Relaxed structures from a DFT study of an adlayer of NO on N/Ti-terminated TiN(100)

They can include metastable forms and reference structures, such as a clean host or a free molecule. Learned potentials proposed many of the starting structures, and made any amorphous part.

A slab (N64O16Ti48), relaxed in rev-vdW-DF2 with the first 48 atoms held:
128
Lattice="10.7848 0 0 -4.148 9.9552 0 0 0 22.5" pbc="T T F"
N 0.01 0 6
Ti 2.084 0.415 6
N 4.158 0.83 6
Ti 6.232 1.244 6
N 8.306 1.659 6
Ti -0.405 2.074 6
N 1.669 2.489 6
Ti 3.743 2.904 6
N 5.817 3.318 6
Ti 7.891 3.733 6
N -0.82 4.148 6
Ti 1.254 4.563 6
N 3.328 4.978 6
Ti 5.402 5.392 6
N 7.476 5.807 6
Ti -1.234 6.222 6
N 0.84 6.637 6
Ti 2.914 7.052 6
N 4.988 7.466 6
Ti 7.062 7.881 6
N -1.649 8.296 6
Ti 0.425 8.711 6
N 2.499 9.126 6
Ti 4.573 9.54 6
Ti 0.01 0 8.115
N 2.084 0.415 8.115
Ti 4.158 0.83 8.115
N 6.232 1.244 8.115
Ti 8.306 1.659 8.115
N -0.405 2.074 8.115
Ti 1.669 2.489 8.115
N 3.743 2.904 8.115
Ti 5.817 3.318 8.115
N 7.891 3.733 8.115
Ti -0.82 4.148 8.115
N 1.254 4.563 8.115
Ti 3.328 4.978 8.115
N 5.402 5.392 8.115
Ti 7.476 5.807 8.115
N -1.234 6.222 8.115
Ti 0.84 6.637 8.115
N 2.914 7.052 8.115
Ti 4.988 7.466 8.115
N 7.062 7.881 8.115
Ti -1.649 8.296 8.115
N 0.425 8.711 8.115
Ti 2.499 9.126 8.115
N 4.573 9.54 8.115
N 0.013 0.001 10.205
N 5.83 3.328 10.223
N -0.829 4.138 10.228
N 7.476 5.808 10.216
N 2.496 9.123 10.246
Ti 2.076 0.421 10.297
N 4.163 0.839 10.255
Ti 6.233 1.263 10.299
N 8.311 1.665 10.267
Ti -0.403 2.065 10.337
N 1.673 2.494 10.277
Ti 3.764 2.925 10.332
Ti 1.223 4.554 10.34
N 3.332 4.975 10.277
Ti 5.439 5.39 10.342
N 0.822 6.624 10.269
Ti 2.917 7.035 10.292
N 4.992 7.465 10.26
Ti 7.058 7.893 10.328
N -1.657 8.293 10.262
Ti 0.421 8.704 10.29
Ti 4.584 9.541 10.294
Ti 7.899 3.738 10.398
Ti -1.268 6.203 10.355
N 2.109 0.422 12.235
N 6.243 1.243 12.239
N 2.9 7.044 12.232
N 0.416 8.711 12.235
N 4.561 9.533 12.228
N -0.382 1.991 12.293
N 3.793 2.932 12.302
N 7.912 3.691 12.343
N 1.197 4.546 12.313
N 5.457 5.435 12.296
N -1.309 6.226 12.302
N 7.039 7.948 12.293
Ti 4.182 0.811 12.596
Ti 8.305 1.633 12.606
Ti 1.693 2.455 12.636
Ti 0.829 6.671 12.619
Ti 4.962 7.478 12.621
Ti -1.655 8.304 12.6
Ti 2.503 9.131 12.566
Ti 3.309 5.006 12.664
Ti 5.772 3.319 12.992
Ti -0.761 4.139 13.045
Ti -4.135 9.937 12.964
Ti 7.46 5.817 13.063
N 4.084 0.557 14.497
N 2.09 2.53 14.521
N 2.891 5.135 14.519
N 1.049 7.051 14.486
N 4.536 7.296 14.508
N -1.439 8.183 14.518
N 2.544 9.261 14.474
N 1.078 0.201 14.629
N 8.271 1.615 14.556
N 5.827 2.283 14.647
N 5.213 4.368 14.638
N 5.641 9.588 14.626
N -0.37 3.089 14.676
N 7.7 4.724 14.727
N -0.648 5.236 14.682
N 7.144 6.829 14.705
O 1.114 7.167 15.648
O 2.537 9.259 15.647
O 4.071 0.458 15.664
O 8.241 1.566 15.723
O 2.237 2.557 15.681
O 2.768 5.18 15.682
O 4.376 7.284 15.667
O -1.328 8.195 15.682
O 1.214 0.214 15.795
O 5.809 2.159 15.814
O -0.292 2.968 15.842
O 5.124 4.446 15.807
O -0.582 5.357 15.849
O 5.511 9.54 15.791
O 7.714 4.623 15.897
O 7.093 6.963 15.871

A slab (N64O16Ti48), relaxed in rev-vdW-DF2 with the first 48 atoms held:
128
Lattice="10.7848 0 0 -4.148 9.9552 0 0 0 22.5" pbc="T T F"
N 0.01 0 6
Ti 2.084 0.415 6
N 4.158 0.83 6
Ti 6.232 1.244 6
N 8.306 1.659 6
Ti -0.405 2.074 6
N 1.669 2.489 6
Ti 3.743 2.904 6
N 5.817 3.318 6
Ti 7.891 3.733 6
N -0.82 4.148 6
Ti 1.254 4.563 6
N 3.328 4.978 6
Ti 5.402 5.392 6
N 7.476 5.807 6
Ti -1.234 6.222 6
N 0.84 6.637 6
Ti 2.914 7.052 6
N 4.988 7.466 6
Ti 7.062 7.881 6
N -1.649 8.296 6
Ti 0.425 8.711 6
N 2.499 9.126 6
Ti 4.573 9.54 6
Ti 0.01 0 8.115
N 2.084 0.415 8.115
Ti 4.158 0.83 8.115
N 6.232 1.244 8.115
Ti 8.306 1.659 8.115
N -0.405 2.074 8.115
Ti 1.669 2.489 8.115
N 3.743 2.904 8.115
Ti 5.817 3.318 8.115
N 7.891 3.733 8.115
Ti -0.82 4.148 8.115
N 1.254 4.563 8.115
Ti 3.328 4.978 8.115
N 5.402 5.392 8.115
Ti 7.476 5.807 8.115
N -1.234 6.222 8.115
Ti 0.84 6.637 8.115
N 2.914 7.052 8.115
Ti 4.988 7.466 8.115
N 7.062 7.881 8.115
Ti -1.649 8.296 8.115
N 0.425 8.711 8.115
Ti 2.499 9.126 8.115
N 4.573 9.54 8.115
N 0.011 0.007 10.212
N 5.823 3.322 10.212
N 2.501 9.128 10.245
Ti 2.071 0.426 10.297
N 4.161 0.839 10.255
Ti 6.236 1.26 10.297
N 8.31 1.666 10.275
N 1.672 2.488 10.276
Ti 3.765 2.91 10.321
N -0.828 4.135 10.274
Ti 1.244 4.543 10.319
N 3.329 4.971 10.258
Ti 5.418 5.384 10.298
N 7.474 5.809 10.275
Ti -1.249 6.204 10.319
N 0.832 6.625 10.254
Ti 2.919 7.048 10.268
N 4.995 7.473 10.255
Ti 7.059 7.904 10.322
N -1.655 8.294 10.259
Ti 0.419 8.714 10.268
Ti 4.586 9.55 10.297
Ti -0.408 2.064 10.353
Ti 7.883 3.727 10.353
N 2.108 0.419 12.244
N 6.239 1.23 12.247
N 5.397 5.416 12.244
N 2.91 7.05 12.216
N 0.424 8.707 12.215
N 4.556 9.541 12.247
N -0.398 2.044 12.33
N 3.806 2.909 12.3
N 7.861 3.728 12.331
N 1.253 4.543 12.277
N -1.252 6.213 12.277
N 7.043 7.942 12.301
Ti 0.862 6.67 12.53
Ti 4.189 0.799 12.591
Ti 8.279 1.618 12.639
Ti 3.326 4.994 12.61
Ti 4.947 7.482 12.591
Ti -1.633 8.3 12.609
Ti 2.495 9.12 12.591
Ti 1.714 2.454 12.66
Ti 7.427 5.835 12.663
Ti -0.803 4.174 12.752
Ti 5.771 3.32 13.012
Ti -4.119 9.914 13.013
N 1.033 6.931 14.43
N 4.105 0.415 14.487
N 2.142 2.506 14.534
N 3.02 5.074 14.496
N 7.31 6.252 14.537
N 4.626 7.255 14.487
N -1.442 8.052 14.496
N 2.488 9.113 14.496
N 8.15 1.427 14.591
N -0.501 4.627 14.581
N 1.175 0.05 14.659
N 5.762 2.279 14.664
N 5.41 4.414 14.658
N 5.707 9.506 14.665
N -0.214 2.337 14.871
N 8.057 4.017 14.875
O 4.108 0.287 15.649
O 1.071 6.989 15.597
O 4.508 7.208 15.649
O 2.402 2.543 15.68
O -0.335 4.876 15.724
O 2.917 5.126 15.661
O 7.244 6.508 15.682
O -1.354 7.977 15.661
O 2.459 9.071 15.668
O 1.314 0.022 15.824
O 8.06 1.292 15.751
O 5.727 2.137 15.83
O 5.33 4.53 15.823
O 5.588 9.419 15.831
O -0.13 2.415 16.015
O 8.097 4.127 16.019

A slab (N65O17Ti48), relaxed in rev-vdW-DF2 with the first 48 atoms held:
130
Lattice="10.7848 0 0 -4.148 9.9552 0 0 0 22.5" pbc="T T F"
N 0.01 0 6
Ti 2.084 0.415 6
N 4.158 0.83 6
Ti 6.232 1.244 6
N 8.306 1.659 6
Ti -0.405 2.074 6
N 1.669 2.489 6
Ti 3.743 2.904 6
N 5.817 3.318 6
Ti 7.891 3.733 6
N -0.82 4.148 6
Ti 1.254 4.563 6
N 3.328 4.978 6
Ti 5.402 5.392 6
N 7.476 5.807 6
Ti -1.234 6.222 6
N 0.84 6.637 6
Ti 2.914 7.052 6
N 4.988 7.466 6
Ti 7.062 7.881 6
N -1.649 8.296 6
Ti 0.425 8.711 6
N 2.499 9.126 6
Ti 4.573 9.54 6
Ti 0.01 0 8.115
N 2.084 0.415 8.115
Ti 4.158 0.83 8.115
N 6.232 1.244 8.115
Ti 8.306 1.659 8.115
N -0.405 2.074 8.115
Ti 1.669 2.489 8.115
N 3.743 2.904 8.115
Ti 5.817 3.318 8.115
N 7.891 3.733 8.115
Ti -0.82 4.148 8.115
N 1.254 4.563 8.115
Ti 3.328 4.978 8.115
N 5.402 5.392 8.115
Ti 7.476 5.807 8.115
N -1.234 6.222 8.115
Ti 0.84 6.637 8.115
N 2.914 7.052 8.115
Ti 4.988 7.466 8.115
N 7.062 7.881 8.115
Ti -1.649 8.296 8.115
N 0.425 8.711 8.115
Ti 2.499 9.126 8.115
N 4.573 9.54 8.115
N 4.152 0.833 10.214
N 5.817 3.318 10.212
N 7.482 5.804 10.214
N 0.84 6.651 10.213
N -4.138 9.941 10.213
Ti 2.062 0.407 10.327
Ti 6.233 1.273 10.334
N 8.308 1.668 10.266
Ti -0.409 2.071 10.292
N 1.668 2.478 10.258
Ti 3.75 2.873 10.327
Ti 7.885 3.764 10.327
N -0.818 4.158 10.258
Ti 1.259 4.566 10.292
N 3.326 4.969 10.266
Ti 5.402 5.364 10.334
Ti -1.212 6.23 10.327
Ti 2.887 7.055 10.323
N 4.986 7.453 10.285
Ti 7.068 7.849 10.327
N -1.649 8.296 10.274
Ti 0.419 8.743 10.327
N 2.501 9.139 10.284
Ti 4.6 9.537 10.323
N -0.402 2.083 12.228
N 1.252 4.554 12.228
N 1.999 0.39 12.286
N 6.267 1.315 12.285
N 3.721 2.843 12.283
N 7.915 3.793 12.283
N 5.368 5.321 12.285
N -1.149 6.246 12.287
N 2.84 7.063 12.284
N 7.079 7.769 12.293
N 0.408 8.823 12.294
N 4.647 9.529 12.284
Ti 8.347 1.658 12.609
Ti 1.648 2.501 12.618
Ti -0.797 4.136 12.618
Ti 3.288 4.979 12.61
Ti 4.986 7.442 12.587
Ti -1.648 8.295 12.638
Ti 2.501 9.15 12.588
Ti 4.136 0.86 13.009
Ti 5.817 3.318 12.988
Ti 7.499 5.777 13.01
Ti 0.824 6.659 12.969
Ti -4.121 9.934 12.97
N 8.433 1.387 14.516
N 1.751 2.941 14.514
N -0.9 3.698 14.514
N 3.203 5.252 14.517
N 4.684 7.425 14.493
N 2.806 9.169 14.493
N 0.121 1.054 14.626
N 0.729 5.583 14.626
N 0.788 7.723 14.632
N -1.646 8.296 14.579
N 6.704 8.87 14.631
N 3.07 0.788 14.664
N 5.218 0.906 14.671
N 4.718 3.313 14.658
N 6.915 3.323 14.658
N 6.417 5.73 14.671
N -2.22 5.851 14.665
O 8.45 1.299 15.684
O 1.75 3.044 15.677
O -0.9 3.593 15.677
O 3.186 5.34 15.685
O 4.556 7.426 15.654
O -1.645 8.296 15.749
O 2.934 9.168 15.654
O 2.945 0.8 15.831
O 5.331 0.906 15.838
O 0.125 1.155 15.795
O 4.629 3.331 15.826
O 7.004 3.304 15.827
O 0.725 5.483 15.795
O 6.304 5.729 15.839
O -2.096 5.84 15.832
O 0.796 7.847 15.798
O 6.697 8.745 15.798

A slab (N65O17Ti48), relaxed in rev-vdW-DF2 with the first 48 atoms held:
130
Lattice="10.7848 0 0 -4.148 9.9552 0 0 0 22.5" pbc="T T F"
N 0.01 0 6
Ti 2.084 0.415 6
N 4.158 0.83 6
Ti 6.232 1.244 6
N 8.306 1.659 6
Ti -0.405 2.074 6
N 1.669 2.489 6
Ti 3.743 2.904 6
N 5.817 3.318 6
Ti 7.891 3.733 6
N -0.82 4.148 6
Ti 1.254 4.563 6
N 3.328 4.978 6
Ti 5.402 5.392 6
N 7.476 5.807 6
Ti -1.234 6.222 6
N 0.84 6.637 6
Ti 2.914 7.052 6
N 4.988 7.466 6
Ti 7.062 7.881 6
N -1.649 8.296 6
Ti 0.425 8.711 6
N 2.499 9.126 6
Ti 4.573 9.54 6
Ti 0.01 0 8.115
N 2.084 0.415 8.115
Ti 4.158 0.83 8.115
N 6.232 1.244 8.115
Ti 8.306 1.659 8.115
N -0.405 2.074 8.115
Ti 1.669 2.489 8.115
N 3.743 2.904 8.115
Ti 5.817 3.318 8.115
N 7.891 3.733 8.115
Ti -0.82 4.148 8.115
N 1.254 4.563 8.115
Ti 3.328 4.978 8.115
N 5.402 5.392 8.115
Ti 7.476 5.807 8.115
N -1.234 6.222 8.115
Ti 0.84 6.637 8.115
N 2.914 7.052 8.115
Ti 4.988 7.466 8.115
N 7.062 7.881 8.115
Ti -1.649 8.296 8.115
N 0.425 8.711 8.115
Ti 2.499 9.126 8.115
N 4.573 9.54 8.115
N 0.011 0.01 10.242
N 4.156 0.839 10.232
N 8.306 1.663 10.233
N 1.669 2.487 10.228
N 5.814 3.311 10.248
Ti 2.087 0.44 10.329
Ti 6.227 1.255 10.331
Ti -0.405 2.071 10.343
Ti 3.737 2.894 10.335
Ti 7.89 3.711 10.33
N -0.823 4.135 10.255
Ti 1.259 4.538 10.327
N 3.322 4.97 10.252
Ti 5.401 5.372 10.29
N 7.475 5.801 10.263
Ti -1.23 6.203 10.307
N 0.839 6.631 10.264
Ti 2.917 7.049 10.287
N 4.99 7.468 10.258
Ti 7.069 7.896 10.283
N -1.643 8.299 10.255
Ti 0.423 8.73 10.299
N 2.501 9.132 10.257
Ti 4.57 9.564 10.31
N 5.399 5.384 12.246
N 2.95 7.057 12.244
N 7.095 7.914 12.223
N 0.443 8.733 12.244
N 2.092 0.438 12.28
N 6.234 1.253 12.289
N -0.389 2.071 12.306
N 3.744 2.924 12.31
N 7.873 3.717 12.303
N 1.26 4.535 12.29
N -1.214 6.191 12.258
N 4.572 9.556 12.275
Ti 5.027 7.465 12.525
Ti 7.473 5.83 12.627
Ti 0.866 6.632 12.558
Ti -1.618 8.3 12.583
Ti 2.499 9.122 12.698
Ti 5.806 3.346 12.831
Ti -0.833 4.151 12.814
Ti 3.32 4.998 12.777
Ti 6.645 9.926 12.838
Ti 4.177 0.861 12.977
Ti 8.343 1.653 12.992
Ti 1.701 2.494 13.002
N 5.479 7.564 14.425
N 9.542 0.667 14.521
N 2.771 1.291 14.537
N 4.994 2.193 14.53
N 3.749 5.566 14.55
N 7.736 6.078 14.495
N 1.202 6.727 14.456
N -1.281 8.126 14.46
N 2.903 8.778 14.528
N 7.16 1.307 14.641
N 8.921 2.993 14.553
N 2.426 3.69 14.555
N 6.13 4.229 14.557
N -0.44 4.775 14.587
N -3.358 9.441 14.56
N 0.799 9.804 14.579
N 0.459 2.285 14.684
O 1.285 6.765 15.626
O 5.583 7.574 15.593
O -1.205 8.02 15.626
O 9.473 0.529 15.696
O 2.775 1.254 15.721
O 4.913 2.261 15.711
O 8.833 3.068 15.728
O 2.45 3.727 15.734
O 6.134 4.35 15.721
O -0.417 4.909 15.747
O 3.799 5.702 15.71
O 7.776 6.19 15.662
O 2.994 8.64 15.687
O -3.328 9.315 15.721
O 0.806 9.737 15.748
O 7.166 1.264 15.805
O 0.483 2.308 15.849

A slab (N65O17Ti48), relaxed in rev-vdW-DF2 with the first 48 atoms held:
130
Lattice="10.7848 0 0 -4.148 9.9552 0 0 0 22.5" pbc="T T F"
N 0.01 0 6
Ti 2.084 0.415 6
N 4.158 0.83 6
Ti 6.232 1.244 6
N 8.306 1.659 6
Ti -0.405 2.074 6
N 1.669 2.489 6
Ti 3.743 2.904 6
N 5.817 3.318 6
Ti 7.891 3.733 6
N -0.82 4.148 6
Ti 1.254 4.563 6
N 3.328 4.978 6
Ti 5.402 5.392 6
N 7.476 5.807 6
Ti -1.234 6.222 6
N 0.84 6.637 6
Ti 2.914 7.052 6
N 4.988 7.466 6
Ti 7.062 7.881 6
N -1.649 8.296 6
Ti 0.425 8.711 6
N 2.499 9.126 6
Ti 4.573 9.54 6
Ti 0.01 0 8.115
N 2.084 0.415 8.115
Ti 4.158 0.83 8.115
N 6.232 1.244 8.115
Ti 8.306 1.659 8.115
N -0.405 2.074 8.115
Ti 1.669 2.489 8.115
N 3.743 2.904 8.115
Ti 5.817 3.318 8.115
N 7.891 3.733 8.115
Ti -0.82 4.148 8.115
N 1.254 4.563 8.115
Ti 3.328 4.978 8.115
N 5.402 5.392 8.115
Ti 7.476 5.807 8.115
N -1.234 6.222 8.115
Ti 0.84 6.637 8.115
N 2.914 7.052 8.115
Ti 4.988 7.466 8.115
N 7.062 7.881 8.115
Ti -1.649 8.296 8.115
N 0.425 8.711 8.115
Ti 2.499 9.126 8.115
N 4.573 9.54 8.115
N 4.16 0.834 10.212
N 1.672 2.484 10.229
N 5.814 3.321 10.231
N 7.482 5.806 10.217
N 0.84 6.64 10.215
Ti 2.082 0.429 10.312
Ti 6.232 1.268 10.311
N 8.303 1.672 10.255
Ti -0.413 2.079 10.288
Ti 3.747 2.879 10.324
Ti 7.879 3.762 10.319
N -0.818 4.155 10.27
Ti 1.263 4.547 10.32
N 3.322 4.965 10.27
Ti 5.394 5.372 10.326
Ti -1.203 6.225 10.335
Ti 2.882 7.043 10.325
N 4.983 7.454 10.272
Ti 7.074 7.843 10.33
N -1.646 8.297 10.274
Ti 0.42 8.735 10.322
N 2.495 9.132 10.268
Ti 4.581 9.538 10.297
N -4.136 9.946 10.259
N -0.419 2.056 12.233
N 4.585 9.532 12.243
N 2.063 0.435 12.256
N 6.254 1.286 12.26
N 3.757 2.851 12.301
N 7.878 3.792 12.285
N 1.268 4.485 12.279
N 5.355 5.341 12.266
N -1.138 6.242 12.295
N 2.835 7.051 12.283
N 7.091 7.801 12.289
N 0.418 8.811 12.289
Ti 0.021 0.002 12.625
Ti -0.802 4.116 12.621
Ti 4.999 7.444 12.581
Ti -1.642 8.32 12.616
Ti 2.51 9.133 12.573
Ti 8.294 1.667 12.714
Ti 3.295 5.002 12.653
Ti 1.674 2.477 12.886
Ti 5.808 3.323 12.898
Ti 4.178 0.844 12.974
Ti 7.515 5.769 12.991
Ti 0.808 6.651 13.018
N 8.596 1.163 14.522
N 0.73 1.799 14.535
N 7.021 2.83 14.524
N -0.979 3.693 14.505
N 3.348 5.548 14.519
N 5.009 7.512 14.483
N -1.816 8.372 14.544
N 2.808 9.012 14.49
N 6.652 9.525 14.486
N 5.321 0.902 14.646
N 2.535 3.274 14.614
N 6.459 5.468 14.627
N -2.233 5.872 14.644
N 3.155 0.754 14.655
N 4.651 3.395 14.659
N 0.769 5.565 14.658
N 0.613 7.695 14.665
O 8.671 1.064 15.686
O 0.628 1.769 15.7
O 7.107 2.868 15.694
O -1.034 3.592 15.671
O 3.341 5.704 15.678
O 4.974 7.559 15.653
O -1.905 8.383 15.709
O 2.932 8.979 15.651
O 6.637 9.414 15.65
O 3.038 0.741 15.823
O 5.428 0.884 15.815
O 2.378 3.376 15.774
O 4.749 3.476 15.823
O 0.761 5.438 15.824
O 6.342 5.439 15.797
O -2.105 5.866 15.811
O 0.596 7.838 15.83

A slab (N65O17Ti48), relaxed in rev-vdW-DF2 with the first 48 atoms held:
130
Lattice="10.7848 0 0 -4.148 9.9552 0 0 0 22.5" pbc="T T F"
N 0.01 0 6
Ti 2.084 0.415 6
N 4.158 0.83 6
Ti 6.232 1.244 6
N 8.306 1.659 6
Ti -0.405 2.074 6
N 1.669 2.489 6
Ti 3.743 2.904 6
N 5.817 3.318 6
Ti 7.891 3.733 6
N -0.82 4.148 6
Ti 1.254 4.563 6
N 3.328 4.978 6
Ti 5.402 5.392 6
N 7.476 5.807 6
Ti -1.234 6.222 6
N 0.84 6.637 6
Ti 2.914 7.052 6
N 4.988 7.466 6
Ti 7.062 7.881 6
N -1.649 8.296 6
Ti 0.425 8.711 6
N 2.499 9.126 6
Ti 4.573 9.54 6
Ti 0.01 0 8.115
N 2.084 0.415 8.115
Ti 4.158 0.83 8.115
N 6.232 1.244 8.115
Ti 8.306 1.659 8.115
N -0.405 2.074 8.115
Ti 1.669 2.489 8.115
N 3.743 2.904 8.115
Ti 5.817 3.318 8.115
N 7.891 3.733 8.115
Ti -0.82 4.148 8.115
N 1.254 4.563 8.115
Ti 3.328 4.978 8.115
N 5.402 5.392 8.115
Ti 7.476 5.807 8.115
N -1.234 6.222 8.115
Ti 0.84 6.637 8.115
N 2.914 7.052 8.115
Ti 4.988 7.466 8.115
N 7.062 7.881 8.115
Ti -1.649 8.296 8.115
N 0.425 8.711 8.115
Ti 2.499 9.126 8.115
N 4.573 9.54 8.115
N 4.16 0.821 10.232
N 8.305 1.649 10.242
N -1.646 8.303 10.248
N 2.499 9.127 10.228
N -4.138 9.952 10.233
Ti 2.089 0.405 10.331
Ti 6.229 1.219 10.33
Ti -0.402 2.05 10.311
N 1.667 2.482 10.257
Ti 3.745 2.885 10.299
N 5.811 3.315 10.255
Ti 7.884 3.718 10.283
N -0.822 4.146 10.257
Ti 1.25 4.565 10.286
N 3.329 4.984 10.264
Ti 5.398 5.411 10.306
N 7.478 5.814 10.264
Ti -1.233 6.242 10.29
N 0.846 6.645 10.252
Ti 2.908 7.077 10.328
N 4.991 7.479 10.256
Ti 7.063 7.904 10.33
Ti 0.431 8.72 10.335
Ti 4.572 9.543 10.343
N 3.726 2.883 12.245
N 7.858 3.7 12.223
N 1.219 4.557 12.243
N -1.231 6.23 12.246
N 2.083 0.407 12.289
N 6.224 1.221 12.28
N -0.405 2.058 12.275
N 5.381 5.423 12.258
N 2.908 7.08 12.29
N 7.08 7.898 12.303
N 0.424 8.691 12.311
N 4.557 9.543 12.306
Ti -0.859 4.15 12.527
Ti 5.787 3.315 12.586
Ti 3.302 4.982 12.558
Ti 7.48 5.784 12.625
Ti 1.669 2.493 12.699
Ti 8.308 1.687 12.839
Ti 0.849 6.616 12.777
Ti 5.001 7.463 12.813
Ti -1.637 8.268 12.831
Ti 10.758 0.008 12.991
Ti 4.137 0.798 12.978
Ti 2.466 9.12 13.003
N -1.31 4.05 14.426
N 5.547 0.367 14.538
N 9.553 0.995 14.52
N 1.267 2.844 14.528
N 5.45 3.493 14.463
N 2.966 4.893 14.457
N 7.22 5.535 14.493
N 0.424 6.041 14.549
N -0.829 9.425 14.53
N 1.148 0.366 14.638
N 3.374 1.814 14.58
N 7.516 2.175 14.559
N 4.615 6.838 14.587
N -1.953 7.386 14.557
N 1.74 7.925 14.555
N 6.032 8.624 14.552
N 3.71 9.326 14.685
O 5.375 3.6 15.628
O -1.414 4.039 15.594
O 2.884 4.856 15.627
O 5.542 0.403 15.723
O 9.622 1.133 15.695
O 3.365 1.881 15.748
O 7.488 2.299 15.72
O 1.176 2.981 15.687
O 7.181 5.423 15.661
O 0.375 5.905 15.709
O 4.594 6.703 15.747
O -1.957 7.264 15.72
O 1.716 7.887 15.734
O 6.123 8.549 15.727
O -0.75 9.359 15.712
O 1.143 0.411 15.802
O 3.686 9.302 15.85

A slab (N66O18Ti48), relaxed in rev-vdW-DF2 with the first 48 atoms held:
132
Lattice="10.7848 0 0 -4.148 9.9552 0 0 0 22.5" pbc="T T F"
N 0.01 0 6
Ti 2.084 0.415 6
N 4.158 0.83 6
Ti 6.232 1.244 6
N 8.306 1.659 6
Ti -0.405 2.074 6
N 1.669 2.489 6
Ti 3.743 2.904 6
N 5.817 3.318 6
Ti 7.891 3.733 6
N -0.82 4.148 6
Ti 1.254 4.563 6
N 3.328 4.978 6
Ti 5.402 5.392 6
N 7.476 5.807 6
Ti -1.234 6.222 6
N 0.84 6.637 6
Ti 2.914 7.052 6
N 4.988 7.466 6
Ti 7.062 7.881 6
N -1.649 8.296 6
Ti 0.425 8.711 6
N 2.499 9.126 6
Ti 4.573 9.54 6
Ti 0.01 0 8.115
N 2.084 0.415 8.115
Ti 4.158 0.83 8.115
N 6.232 1.244 8.115
Ti 8.306 1.659 8.115
N -0.405 2.074 8.115
Ti 1.669 2.489 8.115
N 3.743 2.904 8.115
Ti 5.817 3.318 8.115
N 7.891 3.733 8.115
Ti -0.82 4.148 8.115
N 1.254 4.563 8.115
Ti 3.328 4.978 8.115
N 5.402 5.392 8.115
Ti 7.476 5.807 8.115
N -1.234 6.222 8.115
Ti 0.84 6.637 8.115
N 2.914 7.052 8.115
Ti 4.988 7.466 8.115
N 7.062 7.881 8.115
Ti -1.649 8.296 8.115
N 0.425 8.711 8.115
Ti 2.499 9.126 8.115
N 4.573 9.54 8.115
N 0.005 0.002 10.231
N 8.317 1.663 10.223
N 1.662 2.488 10.227
N -0.817 4.141 10.225
N 7.476 5.807 10.24
N 4.99 7.47 10.229
Ti 2.057 0.419 10.33
N 4.15 0.829 10.259
Ti 6.246 1.261 10.287
Ti 3.731 2.908 10.279
N 5.826 3.321 10.253
Ti 7.915 3.725 10.325
Ti 1.236 4.551 10.32
N 3.331 4.98 10.27
Ti 5.427 5.388 10.32
Ti -1.256 6.209 10.31
N 0.841 6.631 10.275
Ti 2.943 7.052 10.316
Ti 7.035 7.885 10.341
N -1.664 8.295 10.276
Ti 0.42 8.702 10.292
N 2.506 9.127 10.263
Ti 4.59 9.558 10.335
Ti -0.401 2.074 10.368
N 6.245 1.264 12.228
N 3.738 2.906 12.237
N 0.42 8.714 12.234
N 2.044 0.427 12.287
N -0.394 2.074 12.322
N 7.92 3.713 12.278
N 1.247 4.551 12.284
N 5.439 5.364 12.264
N -1.268 6.203 12.265
N 2.964 7.072 12.287
N 7.014 7.875 12.314
N 4.571 9.582 12.29
Ti 4.153 0.847 12.546
Ti 3.335 4.965 12.601
Ti 0.836 6.645 12.628
Ti -1.628 8.294 12.622
Ti 2.486 9.152 12.589
Ti 5.829 3.308 12.72
Ti 7.491 5.798 12.896
Ti 0.016 0.005 13.012
Ti 8.32 1.673 12.952
Ti 1.646 2.475 12.956
Ti -0.782 4.138 12.992
Ti 4.954 7.454 12.957
N 4.204 0.761 14.472
N 0.988 1.071 14.549
N 0.548 3.501 14.542
N 3.138 5.151 14.515
N 1.073 6.803 14.508
N -1.211 8.407 14.5
N 2.133 9.212 14.483
N 9.428 0.75 14.55
N 7.122 1.681 14.57
N 2.768 2.713 14.602
N 9.02 3.095 14.56
N 5.244 3.258 14.552
N 7.142 4.592 14.554
N -0.812 5.401 14.605
N 5.252 6.376 14.632
N 7.816 6.843 14.642
N 4.373 8.367 14.636
N 6.899 8.758 14.702
O 4.233 0.696 15.641
O 2.008 9.201 15.646
O 9.412 0.766 15.734
O 1.022 1.091 15.733
O 7.036 1.668 15.733
O 9.035 3.074 15.744
O 5.186 3.248 15.721
O 0.573 3.518 15.725
O 7.114 4.549 15.726
O 3.066 5.208 15.684
O 1.16 6.88 15.675
O -1.037 8.445 15.659
O 2.782 2.716 15.762
O -0.782 5.446 15.767
O 5.245 6.281 15.799
O 7.936 6.764 15.807
O 4.275 8.403 15.804
O 6.883 8.845 15.864
